Relaxed structures: I4/mmm In(101) on Fd-3m PrPt2(111)

3 cells of In(101) on 1 of PrPt2(111), with [13-1] along [10-1]; the film is strained by −4.1% and −4.7% in the plane and +6.8% along its normal. The learned potential PET-MAD placed the film on the substrate, for up to three pairs of terminations. DFT then relaxed up to 6 Å on each side of the interface, with the rest of the substrate held and the rest of the film rigid, and the same atoms of each slab alone.

The interface (15 In, 6 Pr and 12 Pt atoms), relaxed in r2SCAN+rVV10:
33
Lattice="5.4933 0 0 -2.7467 4.7574 0 0 0 40.32" pbc="T T F"
Pr -0.001 0.01 6.978
Pt 2.753 0.015 8.495
Pt 1.394 2.377 8.498
Pt 4.121 2.371 8.49
Pr 0.001 0.004 10.26
Pt 0 3.171 10.768
Pr 2.744 1.589 11.333
Pt 0 1.586 13.024
Pt -1.373 3.964 13.024
Pt 1.373 3.964 13.024
Pr 2.746 1.587 14.713
Pt 5.486 0.008 15.254
Pr -0.012 3.18 15.798
Pt 1.386 0.778 17.46
Pt 4.129 0.804 17.467
Pt 2.733 3.164 17.454
Pr 0.015 3.161 19.129
Pt 2.751 1.587 19.731
In 3.714 0.057 21.837
In 0.94 1.527 21.85
In 3.593 3.197 21.831
In 0.938 1.566 24.82
In -1.809 3.145 24.799
In 0.923 4.74 24.799
In -0.026 0.076 27.597
In 2.721 1.662 27.597
In -0.026 3.248 27.597
In 1.819 0.053 30.434
In -0.928 1.639 30.434
In 1.819 3.224 30.434
In 3.662 0.052 33.267
In 0.916 1.638 33.267
In -1.831 3.224 33.267

The strained slab of I4/mmm In(101) alone (15 In atoms), relaxed in r2SCAN+rVV10:
15
Lattice="5.4933 0 0 -2.7467 4.7574 0 0 0 25.6" pbc="T T F"
In 1.784 0.169 7.131
In -0.963 1.755 7.131
In 1.784 3.34 7.131
In 3.622 0.158 9.964
In 0.875 1.744 9.964
In -1.872 3.329 9.964
In -0.031 0.146 12.799
In 2.715 1.731 12.799
In -0.031 3.317 12.799
In 1.813 0.122 15.636
In -0.934 1.708 15.636
In 1.813 3.294 15.636
In 3.657 0.121 18.469
In 0.91 1.707 18.469
In -1.837 3.293 18.469

The interface (15 In, 6 Pr and 12 Pt atoms), relaxed in r2SCAN+rVV10:
33
Lattice="5.4933 0 0 -2.7467 4.7574 0 0 0 40.32" pbc="T T F"
Pt 0.013 3.194 6.799
Pr 2.744 1.591 7.086
Pt -0.008 1.586 9.014
Pt -1.368 3.97 9.019
Pt 1.38 3.956 9.023
Pr 2.746 1.585 10.628
Pt 2.746 4.755 11.251
Pr -0.004 3.171 11.805
Pt 1.373 0.793 13.489
Pt 4.12 0.793 13.489
Pt 2.747 3.172 13.489
Pr 0.02 3.169 15.194
Pt 2.731 1.579 15.718
Pr 0.01 0.004 16.236
Pt -1.337 2.403 17.909
Pt 2.791 0.033 17.99
Pt 1.415 2.389 18.001
Pr 0.031 0.026 19.566
In -0.001 3.178 20.352
In 2.812 1.636 20.48
In 0.975 1.294 22.775
In 1.198 4.579 22.773
In 2.876 1.597 25.118
In 0.017 3.076 25.112
In 4.618 1.311 27.843
In 1.871 2.897 27.843
In -0.875 4.482 27.843
In 0.969 1.287 30.68
In 3.716 2.873 30.68
In 0.969 4.459 30.68
In 2.813 1.287 33.513
In 0.066 2.872 33.513
In 2.813 4.458 33.513

The slab of Fd-3m PrPt2(111) alone (6 Pr and 12 Pt atoms), relaxed in r2SCAN+rVV10:
18
Lattice="5.4933 0 0 -2.7467 4.7574 0 0 0 25.92" pbc="T T F"
Pt 0.013 3.194 6.587
Pr 2.744 1.591 6.873
Pt -0.008 1.586 8.801
Pt -1.368 3.97 8.806
Pt 1.38 3.956 8.81
Pr 2.746 1.585 10.415
Pt 2.746 4.755 11.038
Pr -0.004 3.171 11.593
Pt 1.373 0.793 13.277
Pt 4.12 0.793 13.277
Pt 2.747 3.172 13.277
Pr 0.005 3.172 14.962
Pt 2.744 1.585 15.524
Pr -0.001 0.001 16
Pt 1.298 2.279 17.748
Pt -1.415 2.491 17.737
Pt 0.12 4.739 17.745
Pr 2.716 4.756 19.243

The interface (15 In, 6 Pr and 12 Pt atoms), relaxed in r2SCAN+rVV10:
33
Lattice="5.4933 0 0 -2.7467 4.7574 0 0 0 40.32" pbc="T T F"
Pt 2.746 0.033 7.158
Pt 1.397 2.371 7.154
Pt 4.099 2.37 7.154
Pr 5.491 0.003 8.226
Pt -0.001 3.169 9.347
Pr 2.743 1.587 9.831
Pt 0 1.586 11.551
Pt -1.373 3.964 11.551
Pt 1.373 3.964 11.551
Pr 2.747 1.586 13.233
Pt 5.49 0.001 13.772
Pr -0.011 3.176 14.276
Pt 1.36 0.792 16.026
Pt 4.116 0.789 16.03
Pt 2.741 3.178 16.027
Pr -0.001 3.167 17.571
Pt 2.736 1.586 18.269
Pr 2.746 4.756 18.905
In 2.764 1.57 20.904
In 0.021 3.151 21.085
In 2.718 4.734 22.096
In 2.824 1.589 24.015
In 0.084 3.166 24.253
In -2.633 4.756 24.922
In 1.909 0.07 27.433
In -0.838 1.655 27.433
In 1.909 3.241 27.433
In 3.753 0.046 30.27
In 1.006 1.632 30.27
In -1.74 3.218 30.27
In 0.103 0.045 33.103
In 2.85 1.631 33.103
In 0.103 3.217 33.103
